Relaxed structures from a DFT study of Pt at the Σ3 (112)[1-10] symmetric tilt grain boundary in bcc Mo

They can include metastable forms and reference structures, such as a clean host or a free molecule. Learned potentials proposed many of the starting structures, and made any amorphous part.

A periodic cell (119 Mo and 1 Pt atoms), relaxed in r2SCAN with the first 18 atoms held:
120
Lattice="8.9117 0 0 4.4559 8.186 0 0 0 25.8702" pbc="T T T"
Mo 2.228 0.467 0
Mo 6.684 0.467 0
Mo 2.228 3.196 0
Mo 6.684 3.196 0
Mo 6.684 5.924 0
Mo 11.14 5.924 0
Mo 4.456 2.271 1.358
Mo 8.912 2.271 1.358
Mo 4.456 5 1.358
Mo 8.912 5 1.358
Mo 4.456 7.728 1.358
Mo 8.912 7.728 1.358
Mo 4.456 2.271 24.513
Mo 8.912 2.271 24.513
Mo 4.456 5 24.513
Mo 8.912 5 24.513
Mo 4.456 7.728 24.513
Mo 8.912 7.728 24.513
Mo 2.227 1.373 2.613
Mo 6.683 1.372 2.612
Mo 6.683 4.101 2.612
Mo 11.139 4.102 2.613
Mo 6.683 6.83 2.614
Mo 11.138 6.829 2.614
Mo 4.454 0.448 3.897
Mo 8.908 0.448 3.897
Mo 4.453 3.178 3.9
Mo 8.909 3.178 3.9
Mo 4.453 5.907 3.9
Mo 8.909 5.907 3.9
Mo 2.223 2.271 5.179
Mo 6.68 2.272 5.18
Mo 6.68 5 5.18
Mo 11.136 5.002 5.181
Mo 6.68 7.73 5.181
Mo 11.135 7.731 5.184
Mo 4.452 1.369 6.472
Mo 8.907 1.369 6.472
Mo 4.451 4.098 6.47
Mo 8.908 4.098 6.47
Mo 4.452 6.823 6.47
Mo 8.907 6.823 6.471
Mo 2.224 0.451 7.744
Mo 6.68 0.46 7.76
Mo 2.224 3.191 7.765
Mo 6.68 3.188 7.762
Mo 6.68 5.918 7.76
Mo 11.136 5.916 7.777
Mo 4.447 2.284 9.039
Mo 8.911 2.284 9.039
Mo 4.446 5.014 9.045
Mo 8.911 5.014 9.044
Mo 4.453 7.749 9.045
Mo 8.904 7.749 9.045
Mo 2.22 1.367 10.301
Mo 6.677 1.369 10.332
Mo 2.221 4.08 10.342
Mo 6.678 4.094 10.312
Mo 6.677 6.818 10.335
Mo 11.133 6.836 10.342
Mo 4.426 0.48 11.598
Mo 8.925 0.481 11.597
Mo 4.449 3.209 11.59
Mo 8.901 3.209 11.591
Mo 4.442 5.922 11.572
Mo 8.91 5.922 11.571
Pt 2.221 2.158 12.938
Mo 6.673 2.271 12.939
Mo 6.674 4.962 12.939
Mo 11.129 5.018 12.937
Mo 6.672 7.582 12.94
Mo 11.131 7.743 12.938
Mo 4.424 0.47 14.273
Mo 8.925 0.469 14.275
Mo 4.45 3.197 14.283
Mo 8.9 3.196 14.282
Mo 4.44 5.91 14.299
Mo 8.909 5.911 14.299
Mo 6.676 1.361 15.542
Mo 2.22 4.072 15.529
Mo 6.676 6.81 15.538
Mo 11.132 6.829 15.53
Mo 2.219 1.359 15.573
Mo 6.676 4.087 15.563
Mo 4.446 2.276 16.834
Mo 8.909 2.276 16.834
Mo 4.445 5.006 16.828
Mo 8.911 5.006 16.828
Mo 4.452 7.74 16.828
Mo 8.904 7.741 16.828
Mo 2.223 0.445 18.128
Mo 6.679 0.452 18.113
Mo 2.223 3.184 18.106
Mo 6.679 3.182 18.11
Mo 6.679 5.911 18.113
Mo 11.135 5.909 18.095
Mo 4.452 1.364 19.4
Mo 8.907 1.363 19.4
Mo 4.45 4.093 19.401
Mo 8.908 4.093 19.402
Mo 4.452 6.817 19.402
Mo 8.906 6.817 19.401
Mo 2.223 2.268 20.693
Mo 6.68 2.269 20.692
Mo 6.68 4.997 20.692
Mo 11.136 4.999 20.691
Mo 6.68 7.727 20.691
Mo 11.136 7.728 20.688
Mo 4.454 0.445 21.974
Mo 8.907 0.444 21.974
Mo 4.453 3.175 21.971
Mo 8.909 3.175 21.971
Mo 4.453 5.904 21.971
Mo 8.909 5.904 21.971
Mo 2.227 1.371 23.258
Mo 6.683 1.37 23.259
Mo 6.683 4.098 23.259
Mo 11.139 4.1 23.259
Mo 6.683 6.827 23.257
Mo 11.138 6.827 23.258

A periodic cell (119 Mo and 1 Pt atoms), relaxed in r2SCAN with the first 18 atoms held:
120
Lattice="8.9117 0 0 4.4559 8.186 0 0 0 25.8702" pbc="T T T"
Mo 2.228 0.467 0
Mo 6.684 0.467 0
Mo 2.228 3.196 0
Mo 6.684 3.196 0
Mo 6.684 5.924 0
Mo 11.14 5.924 0
Mo 4.456 2.271 1.358
Mo 8.912 2.271 1.358
Mo 4.456 5 1.358
Mo 8.912 5 1.358
Mo 4.456 7.728 1.358
Mo 8.912 7.728 1.358
Mo 4.456 2.271 24.513
Mo 8.912 2.271 24.513
Mo 4.456 5 24.513
Mo 8.912 5 24.513
Mo 4.456 7.728 24.513
Mo 8.912 7.728 24.513
Mo 2.227 1.378 2.613
Mo 6.683 1.379 2.614
Mo 6.683 4.107 2.613
Mo 11.138 4.108 2.614
Mo 6.684 6.835 2.612
Mo 11.137 6.835 2.611
Mo 4.453 0.459 3.899
Mo 8.909 0.459 3.902
Mo 4.453 3.187 3.901
Mo 8.909 3.19 3.899
Mo 4.453 5.918 3.899
Mo 8.909 5.915 3.905
Mo 2.222 2.29 5.183
Mo 6.682 2.29 5.183
Mo 6.68 5.017 5.182
Mo 11.137 5.018 5.181
Mo 6.68 7.746 5.183
Mo 11.135 7.747 5.184
Mo 4.452 1.387 6.473
Mo 8.908 1.393 6.468
Mo 4.452 4.122 6.471
Mo 8.908 4.108 6.488
Mo 4.452 6.839 6.463
Mo 8.909 6.842 6.47
Mo 2.224 0.485 7.762
Mo 6.681 0.485 7.763
Mo 2.219 3.22 7.766
Mo 6.685 3.219 7.766
Mo 6.685 5.944 7.764
Mo 11.132 5.944 7.764
Mo 4.451 2.329 9.021
Mo 4.451 7.751 8.992
Mo 8.907 7.775 9.044
Mo 8.908 2.289 9.081
Mo 4.452 5.039 9.055
Mo 8.907 5.067 9.062
Mo 2.256 1.42 10.316
Mo 6.644 1.42 10.317
Mo 6.681 4.132 10.328
Mo 11.132 4.132 10.329
Mo 6.636 6.876 10.357
Mo 11.176 6.875 10.357
Mo 4.449 0.506 11.561
Pt 8.905 0.538 11.56
Mo 4.448 3.215 11.6
Mo 8.905 3.299 11.59
Mo 4.45 5.916 11.606
Mo 8.904 6.003 11.592
Mo 2.166 2.238 12.901
Mo 6.728 2.236 12.901
Mo 6.679 4.969 12.956
Mo 11.127 4.969 12.956
Mo 6.684 7.664 12.977
Mo 11.124 7.666 12.975
Mo 4.448 0.416 14.265
Mo 8.904 0.411 14.252
Mo 4.449 3.128 14.283
Mo 8.904 3.165 14.31
Mo 4.448 5.867 14.312
Mo 8.904 5.867 14.299
Mo 2.209 1.325 15.548
Mo 6.689 1.324 15.548
Mo 6.677 6.787 15.541
Mo 11.134 6.787 15.542
Mo 2.222 4.046 15.551
Mo 6.677 4.046 15.551
Mo 4.451 2.241 16.826
Mo 8.907 2.238 16.826
Mo 4.451 4.972 16.835
Mo 8.907 4.979 16.841
Mo 4.45 7.697 16.838
Mo 8.906 7.71 16.826
Mo 2.224 0.428 18.112
Mo 6.68 0.428 18.113
Mo 2.225 3.158 18.116
Mo 6.679 3.157 18.116
Mo 6.681 5.885 18.114
Mo 11.133 5.884 18.114
Mo 4.452 1.342 19.399
Mo 8.908 1.34 19.403
Mo 4.452 4.068 19.401
Mo 8.908 4.066 19.401
Mo 4.452 6.8 19.402
Mo 8.908 6.801 19.404
Mo 2.224 2.253 20.694
Mo 6.68 2.253 20.694
Mo 6.681 4.984 20.693
Mo 11.136 4.984 20.694
Mo 6.68 7.71 20.694
Mo 11.137 7.71 20.694
Mo 4.453 0.434 21.974
Mo 8.909 0.436 21.973
Mo 4.454 3.163 21.973
Mo 8.909 3.163 21.974
Mo 4.454 5.891 21.972
Mo 8.909 5.89 21.973
Mo 2.227 1.364 23.259
Mo 6.683 1.364 23.259
Mo 2.227 4.092 23.261
Mo 6.682 4.092 23.26
Mo 6.683 6.821 23.259
Mo 11.139 6.822 23.259

A periodic cell (119 Mo and 1 Pt atoms), relaxed in r2SCAN with the first 18 atoms held:
120
Lattice="8.9117 0 0 4.4559 8.186 0 0 0 25.8702" pbc="T T T"
Mo 2.228 0.467 0
Mo 6.684 0.467 0
Mo 2.228 3.196 0
Mo 6.684 3.196 0
Mo 6.684 5.924 0
Mo 11.14 5.924 0
Mo 4.456 2.271 1.358
Mo 8.912 2.271 1.358
Mo 4.456 5 1.358
Mo 8.912 5 1.358
Mo 4.456 7.728 1.358
Mo 8.912 7.728 1.358
Mo 4.456 2.271 24.513
Mo 8.912 2.271 24.513
Mo 4.456 5 24.513
Mo 8.912 5 24.513
Mo 4.456 7.728 24.513
Mo 8.912 7.728 24.513
Mo 2.227 1.373 2.613
Mo 6.683 1.372 2.612
Mo 6.682 4.1 2.612
Mo 11.139 4.102 2.614
Mo 6.683 6.831 2.614
Mo 11.139 6.828 2.618
Mo 4.454 0.449 3.901
Mo 8.909 0.45 3.901
Mo 4.452 3.179 3.898
Mo 8.91 3.179 3.898
Mo 4.455 5.906 3.898
Mo 8.909 5.906 3.898
Mo 2.224 2.272 5.178
Mo 6.68 2.272 5.181
Mo 6.68 5.003 5.18
Mo 11.136 4.991 5.195
Mo 6.681 7.724 5.169
Mo 11.136 7.728 5.177
Mo 4.453 1.366 6.468
Mo 8.908 1.366 6.468
Mo 4.446 4.098 6.471
Mo 8.914 4.098 6.471
Mo 4.45 6.823 6.469
Mo 8.91 6.823 6.469
Mo 2.223 0.443 7.713
Mo 6.679 3.2 7.746
Mo 6.68 0.454 7.759
Mo 2.225 3.161 7.797
Mo 6.68 5.914 7.765
Mo 11.136 5.942 7.773
Mo 4.5 2.298 9.016
Mo 8.858 2.298 9.015
Mo 4.444 5.018 9.037
Mo 8.914 5.018 9.037
Mo 4.487 7.768 9.066
Mo 8.87 7.769 9.065
Pt 2.222 1.401 10.34
Mo 6.677 1.351 10.326
Mo 6.678 4.067 10.336
Mo 11.133 4.146 10.314
Mo 6.678 6.771 10.327
Mo 11.133 6.84 10.334
Mo 8.94 3.149 11.549
Mo 4.411 3.151 11.547
Mo 4.475 0.43 11.62
Mo 8.877 0.43 11.618
Mo 4.448 5.91 11.581
Mo 8.903 5.911 11.58
Mo 6.675 2.252 12.93
Mo 6.674 4.966 12.928
Mo 11.129 4.995 12.934
Mo 6.673 7.72 12.915
Mo 2.219 2.282 12.99
Mo 11.131 7.696 12.96
Mo 4.452 0.447 14.297
Mo 8.9 0.448 14.296
Mo 4.44 3.18 14.276
Mo 8.911 3.182 14.276
Mo 4.45 5.907 14.293
Mo 8.9 5.907 14.292
Mo 2.22 1.354 15.537
Mo 6.677 1.359 15.543
Mo 6.676 4.078 15.546
Mo 6.676 6.814 15.541
Mo 11.133 4.09 15.559
Mo 11.133 6.81 15.557
Mo 4.449 2.278 16.831
Mo 8.907 2.279 16.832
Mo 4.454 5.006 16.828
Mo 8.902 5.006 16.828
Mo 4.451 7.736 16.834
Mo 8.905 7.736 16.833
Mo 2.223 0.454 18.112
Mo 6.679 0.456 18.113
Mo 2.223 3.182 18.109
Mo 6.68 3.184 18.112
Mo 6.679 5.912 18.112
Mo 11.135 5.913 18.119
Mo 4.451 1.363 19.403
Mo 8.908 1.363 19.404
Mo 4.453 4.09 19.403
Mo 8.907 4.091 19.403
Mo 4.452 6.818 19.402
Mo 8.908 6.819 19.401
Mo 2.225 2.27 20.694
Mo 6.68 2.27 20.693
Mo 6.68 4.999 20.693
Mo 11.136 4.998 20.693
Mo 6.68 7.728 20.693
Mo 11.136 7.729 20.695
Mo 4.453 0.445 21.973
Mo 8.91 0.445 21.973
Mo 4.454 3.175 21.973
Mo 8.909 3.175 21.973
Mo 4.453 5.903 21.973
Mo 8.909 5.903 21.973
Mo 2.227 1.371 23.259
Mo 6.683 1.37 23.26
Mo 6.683 4.099 23.259
Mo 11.139 4.099 23.26
Mo 6.683 6.827 23.261
Mo 11.139 6.828 23.26

A slab (119 Mo and 1 Pt atoms), relaxed in r2SCAN with the first 18 atoms held:
120
Lattice="8.9117 0 0 4.4559 8.186 0 0 0 37.14" pbc="T T F"
Mo 4.454 2.361 16.59
Mo 8.91 2.361 16.59
Mo 4.454 5.09 16.59
Mo 8.91 5.09 16.59
Mo 4.454 7.818 16.59
Mo 8.91 7.818 16.59
Mo 2.226 0.507 17.919
Mo 6.682 0.507 17.919
Mo 2.226 3.236 17.919
Mo 6.682 3.236 17.919
Mo 6.682 5.965 17.919
Mo 11.138 5.965 17.919
Mo 4.454 2.205 19.281
Mo 8.91 2.205 19.281
Mo 4.454 4.934 19.281
Mo 8.91 4.934 19.281
Mo 4.454 7.663 19.281
Mo 8.91 7.663 19.281
Pt 8.904 0.409 6.534
Mo 4.451 0.524 6.504
Mo 4.449 3.227 6.504
Mo 8.908 3.228 6.513
Mo 4.453 5.845 6.476
Mo 8.906 5.995 6.535
Mo 2.273 1.446 7.562
Mo 6.628 1.448 7.562
Mo 6.702 4.149 7.582
Mo 11.113 4.152 7.582
Mo 6.643 6.885 7.58
Mo 11.171 6.884 7.581
Mo 4.452 2.398 8.895
Mo 8.91 2.376 8.859
Mo 4.454 5.103 8.864
Mo 8.908 5.146 8.868
Mo 8.909 7.858 8.875
Mo 4.453 7.814 8.984
Mo 2.215 0.547 10.143
Mo 6.693 0.547 10.142
Mo 2.214 3.275 10.152
Mo 6.692 3.274 10.152
Mo 6.693 5.998 10.161
Mo 11.126 5.997 10.161
Mo 4.454 1.444 11.481
Mo 8.91 1.458 11.499
Mo 4.454 4.177 11.484
Mo 8.909 4.167 11.474
Mo 4.454 6.898 11.486
Mo 8.91 6.909 11.484
Mo 2.223 2.34 12.752
Mo 6.684 2.341 12.751
Mo 6.68 5.071 12.75
Mo 11.14 5.071 12.751
Mo 6.682 7.799 12.751
Mo 11.137 7.799 12.75
Mo 4.454 0.537 14.037
Mo 8.909 0.531 14.033
Mo 4.454 3.262 14.036
Mo 8.91 3.267 14.037
Mo 4.454 5.993 14.04
Mo 8.91 5.994 14.03
Mo 2.227 1.451 15.311
Mo 6.682 1.451 15.311
Mo 6.682 4.18 15.311
Mo 11.138 4.179 15.31
Mo 6.683 6.908 15.316
Mo 11.136 6.907 15.316
Mo 2.226 1.326 20.534
Mo 6.683 1.326 20.534
Mo 2.227 4.054 20.534
Mo 6.682 4.054 20.534
Mo 6.683 6.784 20.534
Mo 11.138 6.783 20.534
Mo 4.455 0.399 21.832
Mo 8.911 0.399 21.833
Mo 4.455 3.127 21.832
Mo 8.911 3.127 21.832
Mo 4.455 5.855 21.832
Mo 8.911 5.856 21.833
Mo 2.228 2.228 23.104
Mo 6.683 2.228 23.104
Mo 6.684 4.957 23.104
Mo 11.139 4.957 23.104
Mo 6.683 7.685 23.104
Mo 11.14 7.685 23.104
Mo 4.456 1.305 24.398
Mo 8.912 1.305 24.398
Mo 4.456 4.034 24.398
Mo 8.912 4.034 24.398
Mo 4.456 6.762 24.398
Mo 8.912 6.762 24.398
Mo 2.228 0.41 25.661
Mo 6.684 0.41 25.661
Mo 2.228 3.139 25.661
Mo 6.684 3.138 25.661
Mo 6.684 5.867 25.661
Mo 11.14 5.867 25.661
Mo 4.456 2.237 26.989
Mo 8.912 2.237 26.989
Mo 4.456 4.966 26.989
Mo 8.912 4.966 26.989
Mo 4.456 7.694 26.989
Mo 8.912 7.694 26.989
Mo 2.228 1.354 28.267
Mo 6.684 1.354 28.267
Mo 2.228 4.083 28.267
Mo 6.684 4.083 28.267
Mo 6.684 6.811 28.267
Mo 11.14 6.811 28.267
Mo 4.455 0.37 29.558
Mo 8.911 0.37 29.558
Mo 4.455 3.099 29.558
Mo 8.911 3.099 29.558
Mo 4.455 5.827 29.558
Mo 8.911 5.827 29.558
Mo 2.228 2.175 30.636
Mo 6.684 2.175 30.636
Mo 6.684 4.904 30.636
Mo 11.14 4.904 30.636
Mo 6.684 7.633 30.636
Mo 11.14 7.633 30.636

A slab (120 Mo and 1 Pt atoms), relaxed in r2SCAN with the first 18 atoms held:
121
Lattice="8.9117 0 0 4.4559 8.186 0 0 0 37.14" pbc="T T F"
Mo 4.454 2.361 16.59
Mo 8.91 2.361 16.59
Mo 4.454 5.09 16.59
Mo 8.91 5.09 16.59
Mo 4.454 7.818 16.59
Mo 8.91 7.818 16.59
Mo 2.226 0.507 17.919
Mo 6.682 0.507 17.919
Mo 2.226 3.236 17.919
Mo 6.682 3.236 17.919
Mo 6.682 5.965 17.919
Mo 11.138 5.965 17.919
Mo 4.454 2.205 19.281
Mo 8.91 2.205 19.281
Mo 4.454 4.934 19.281
Mo 8.91 4.934 19.281
Mo 4.454 7.663 19.281
Mo 8.91 7.663 19.281
Pt 2.224 2.346 5.307
Mo 4.406 0.506 6.488
Mo 8.956 0.504 6.49
Mo 4.473 3.245 6.484
Mo 8.887 3.246 6.483
Mo 4.477 5.948 6.507
Mo 8.885 5.949 6.509
Mo 11.136 4.15 7.535
Mo 6.68 1.407 7.562
Mo 6.681 4.143 7.575
Mo 6.681 6.865 7.614
Mo 11.137 6.876 7.572
Mo 2.225 1.353 7.66
Mo 4.45 2.391 8.878
Mo 8.913 2.391 8.878
Mo 4.455 5.118 8.876
Mo 8.91 5.117 8.876
Mo 4.442 7.847 8.885
Mo 8.922 7.847 8.886
Mo 6.682 0.544 10.146
Mo 11.138 5.992 10.146
Mo 2.227 0.527 10.198
Mo 2.226 3.277 10.155
Mo 6.683 3.269 10.156
Mo 6.682 6.001 10.171
Mo 4.456 1.452 11.487
Mo 8.909 1.452 11.487
Mo 4.455 4.179 11.484
Mo 8.91 4.179 11.484
Mo 4.449 6.904 11.483
Mo 8.916 6.904 11.484
Mo 11.138 7.8 12.745
Mo 2.226 2.346 12.758
Mo 6.682 2.34 12.753
Mo 6.682 5.067 12.753
Mo 11.138 5.07 12.75
Mo 6.682 7.8 12.751
Mo 4.455 0.534 14.035
Mo 8.909 0.535 14.035
Mo 4.453 3.264 14.035
Mo 8.91 3.264 14.035
Mo 4.454 5.994 14.036
Mo 8.911 5.994 14.036
Mo 2.226 1.45 15.312
Mo 6.682 1.451 15.311
Mo 6.682 4.179 15.311
Mo 11.138 4.18 15.313
Mo 6.682 6.907 15.314
Mo 11.138 6.907 15.311
Mo 2.227 1.326 20.534
Mo 6.683 1.326 20.534
Mo 2.227 4.054 20.534
Mo 6.683 4.054 20.534
Mo 6.683 6.783 20.534
Mo 11.139 6.783 20.534
Mo 4.455 0.398 21.832
Mo 8.911 0.398 21.832
Mo 4.455 3.127 21.832
Mo 8.911 3.127 21.832
Mo 4.455 5.856 21.832
Mo 8.911 5.856 21.832
Mo 2.228 2.227 23.104
Mo 6.684 2.227 23.103
Mo 6.684 4.956 23.103
Mo 11.14 4.956 23.103
Mo 6.684 7.685 23.104
Mo 11.14 7.685 23.104
Mo 4.456 1.304 24.397
Mo 8.912 1.304 24.397
Mo 4.456 4.032 24.397
Mo 8.912 4.032 24.397
Mo 4.456 6.761 24.397
Mo 8.912 6.761 24.397
Mo 2.228 0.409 25.66
Mo 6.684 0.409 25.66
Mo 2.228 3.137 25.66
Mo 6.684 3.137 25.66
Mo 6.684 5.866 25.661
Mo 11.14 5.866 25.66
Mo 4.456 2.235 26.988
Mo 8.912 2.235 26.988
Mo 4.456 4.964 26.988
Mo 8.912 4.964 26.988
Mo 4.456 7.693 26.988
Mo 8.912 7.693 26.988
Mo 2.229 1.352 28.266
Mo 6.685 1.352 28.266
Mo 2.229 4.081 28.266
Mo 6.684 4.081 28.266
Mo 6.684 6.809 28.266
Mo 11.14 6.809 28.266
Mo 4.456 0.368 29.557
Mo 8.912 0.368 29.557
Mo 4.456 3.096 29.557
Mo 8.912 3.097 29.557
Mo 4.456 5.825 29.557
Mo 8.912 5.825 29.557
Mo 2.229 2.173 30.635
Mo 6.685 2.172 30.635
Mo 6.685 4.901 30.635
Mo 11.14 4.901 30.635
Mo 6.685 7.63 30.635
Mo 11.14 7.63 30.635
